Relaxed structures from a DFT study of gaseous SeO; name: selenium monoxide

They can include metastable forms and fragments. An ion may have rearranged or come apart. Learned potentials proposed many of the starting structures.

The neutral form of SeO (1 O and 1 Se atoms, triplet), relaxed in ωB97X-D3(BJ):
2
pbc="F F F"
Se 0.039 -0.436 -0.687
O -0.039 0.436 0.687

The cation of SeO (1 O and 1 Se atoms, charge +1, doublet), relaxed in ωB97X-D3(BJ):
2
pbc="F F F"
Se 0.082 -0.409 -0.662
O -0.082 0.409 0.662

The anion of SeO (1 O and 1 Se atoms, charge -1, doublet), relaxed in ωB97X-D3(BJ):
2
pbc="F F F"
Se 0.043 -0.463 -0.72
O -0.043 0.463 0.72
